Relaxed crystal structures

Fe3Co2B3 (I-42m), relaxed in r2SCAN:
{"group": "I-42m", "cell": {"a": 5.33, "c": 9.888}, "sites": [["Fe", "8i", 0.1714, 0.1714, 0.8942], ["Co", "8i", 0.1716, 0.1716, 0.6045], ["Fe", "4d", 0, 0.5, 0.25], ["B", "4c", 0, 0.5, 0], ["B", "8i", 0.3813, 0.3813, 0.7514]]}

Fe3Co2B2 (Cmmm), relaxed in r2SCAN:
{"group": "Cmmm", "cell": {"a": 2.89, "b": 16.172, "c": 2.87}, "sites": [["Fe", "2c", 0.5, 0, 0.5], ["Fe", "4j", 0, 0.3206, 0.5], ["Co", "4i", 0, 0.0848, 0], ["B", "4i", 0, 0.219, 0]]}

TiFe3Co2N (P4/mmm), relaxed in r2SCAN:
{"group": "P4/mmm", "cell": {"a": 2.917, "c": 9.282}, "sites": [["N", "1a", 0, 0, 0], ["Ti", "1c", 0.5, 0.5, 0], ["Fe", "2g", 0, 0, 0.2103], ["Co", "2h", 0.5, 0.5, 0.3499], ["Fe", "1b", 0, 0, 0.5]]}
